Relaxed crystal structures

TaTe2Br6 (P-1), relaxed in r2SCAN+D4:
{"group": "P-1", "cell": {"a": 6.861, "b": 7.12, "c": 12.641, "alpha": 85.12, "beta": 81.98, "gamma": 84.73}, "sites": [["Ta", "2i", 0.2046, 0.1708, 0.1832], ["Te", "2i", 0.2596, 0.6571, 0.5313], ["Te", "2i", 0.4299, 0.3427, 0.627], ["Br", "2i", 0.0351, 0.4845, 0.2587], ["Br", "2i", 0.0918, 0.2517, 0.0095], ["Br", "2i", 0.1106, 0.9793, 0.7444], ["Br", "2i", 0.3027, 0.0873, 0.3782], ["Br", "2i", 0.3758, 0.8676, 0.1316], ["Br", "2i", 0.4943, 0.6562, 0.8612]]}

AuTeBr7 (P-1), relaxed in r2SCAN+D4:
{"group": "P-1", "cell": {"a": 7.636, "b": 6.465, "c": 13.592, "alpha": 103.8, "beta": 87.16, "gamma": 73.58}, "sites": [["Au", "1a", 0, 0, 0], ["Au", "1b", 0, 0, 0.5], ["Te", "2i", 0.3637, 0.8864, 0.729], ["Br", "2i", -0.0403, 0.2259, 0.1771], ["Br", "2i", 0.7691, 0.2991, 0.9539], ["Br", "2i", 0.0684, 0.2269, 0.6567], ["Br", "2i", 0.7842, 0.3451, 0.4798], ["Br", "2i", 0.3138, 0.2146, 0.8803], ["Br", "2i", 0.608, 0.979, 0.6298], ["Br", "2i", 0.5879, 0.5984, 0.794]]}

AuTeBr7 (P-1), relaxed in r2SCAN+rVV10:
{"group": "P-1", "cell": {"a": 7.534, "b": 6.397, "c": 13.476, "alpha": 103.75, "beta": 86.54, "gamma": 74.23}, "sites": [["Au", "1a", 0, 0, 0], ["Au", "1b", 0, 0, 0.5], ["Te", "2i", 0.3627, 0.8791, 0.7278], ["Br", "2i", -0.0341, 0.2333, 0.1771], ["Br", "2i", 0.7705, 0.301, 0.9531], ["Br", "2i", 0.0691, 0.2262, 0.6587], ["Br", "2i", 0.7869, 0.3501, 0.4806], ["Br", "2i", 0.3166, 0.2075, 0.8815], ["Br", "2i", 0.6131, 0.9734, 0.6274], ["Br", "2i", 0.5863, 0.5858, 0.7913]]}

Rh2TeBr5 (C2/m), relaxed in r2SCAN+D4:
{"group": "C2/m", "cell": {"a": 12.758, "b": 11.151, "c": 6.421, "beta": 115.35}, "sites": [["Rh", "8j", 0.2366, 0.1657, 0.2362], ["Te", "4i", 0.105, 0, 0.961], ["Br", "4i", 0.3488, 0, 0.4865], ["Br", "8j", 0.1226, 0.1837, 0.4627], ["Br", "8j", 0.1377, 0.337, 0.9768]]}

Rh2TeBr4Cl (P-1), relaxed in r2SCAN+D4:
{"group": "P-1", "cell": {"a": 8.322, "b": 8.504, "c": 6.355, "alpha": 108.88, "beta": 108.39, "gamma": 82.34}, "sites": [["Rh", "2i", 0.0711, 0.4013, 0.2342], ["Rh", "2i", 0.4054, 0.0692, 0.2307], ["Te", "2i", 0.104, 0.1044, 0.9561], ["Br", "2i", 0.3526, 0.3449, 0.4833], ["Br", "2i", 0.9327, 0.3083, 0.461], ["Br", "2i", 0.3029, 0.9418, 0.4588], ["Br", "2i", 0.7959, 0.4775, 0.9799], ["Cl", "2i", 0.4749, 0.8131, 0.9786]]}

Mo2TeBr5 (C2/m), relaxed in r2SCAN+D4:
{"group": "C2/m", "cell": {"a": 13.375, "b": 11.588, "c": 6.551, "beta": 115.19}, "sites": [["Mo", "8j", 0.2371, 0.1677, 0.2358], ["Te", "4i", 0.0967, 0, 0.9534], ["Br", "4i", 0.3524, 0, 0.494], ["Br", "8j", 0.123, 0.1848, 0.4673], ["Br", "8j", 0.1341, 0.3388, -0.0271]]}

Mo2TeBr5 (C2/m), no spin, relaxed in r2SCAN+D4:
{"group": "C2/m", "cell": {"a": 14.344, "b": 11.079, "c": 6.107, "beta": 116.65}, "sites": [["Mo", "8j", 0.2459, 0.1825, 0.1803], ["Te", "4i", 0.1341, 0, 0.9122], ["Br", "4i", 0.3501, 0, 0.4819], ["Br", "8j", 0.1378, 0.1763, 0.4426], ["Br", "8j", 0.1121, 0.3354, -0.0589]]}

Rh2TeBr5 (P-1), relaxed in r2SCAN+D4:
{"group": "P-1", "cell": {"a": 6.446, "b": 11.089, "c": 8.253, "alpha": 52.1, "beta": 111.3, "gamma": 90}, "sites": [["Rh", "2i", 0.0091, 0.8182, 0.0314], ["Rh", "2i", 0.512, 0.6535, 0.0305], ["Te", "2i", 0.9626, 0.5352, 0.2874], ["Br", "2i", 0.5776, 0.9177, 0.8004], ["Br", "2i", 0.442, 0.7106, 0.2564], ["Br", "2i", 0.0592, 0.7779, 0.779], ["Br", "2i", 0.9716, 0.891, 0.2506], ["Br", "2i", 0.4494, 0.3842, 0.2293]]}

Rh2TeBr4Cl (P-1), relaxed in r2SCAN+D4:
{"group": "P-1", "cell": {"a": 6.371, "b": 11.027, "c": 8.219, "alpha": 51.91, "beta": 110.85, "gamma": 89.03}, "sites": [["Rh", "2i", 0.0092, 0.8168, 0.0314], ["Rh", "2i", 0.5077, 0.6537, 0.0304], ["Te", "2i", 0.9657, 0.5314, 0.2915], ["Br", "2i", 0.5727, 0.9209, 0.8044], ["Cl", "2i", 0.4292, 0.7038, 0.2472], ["Br", "2i", 0.051, 0.7811, 0.7714], ["Br", "2i", 0.9743, 0.889, 0.2529], ["Br", "2i", 0.4464, 0.3825, 0.2287]]}

Ir2TeBr5 (P-1), relaxed in r2SCAN+D4:
{"group": "P-1", "cell": {"a": 6.5, "b": 11.151, "c": 8.284, "alpha": 52.03, "beta": 111.17, "gamma": 89.67}, "sites": [["Ir", "2i", 0.0108, 0.8175, 0.0321], ["Ir", "2i", 0.5148, 0.6529, 0.0313], ["Te", "2i", 0.9622, 0.5368, 0.2847], ["Br", "2i", 0.5804, 0.9168, 0.8024], ["Br", "2i", 0.4415, 0.7112, 0.2542], ["Br", "2i", 0.0639, 0.7783, 0.7803], ["Br", "2i", 0.971, 0.893, 0.2477], ["Br", "2i", 0.4501, 0.3856, 0.2279]]}
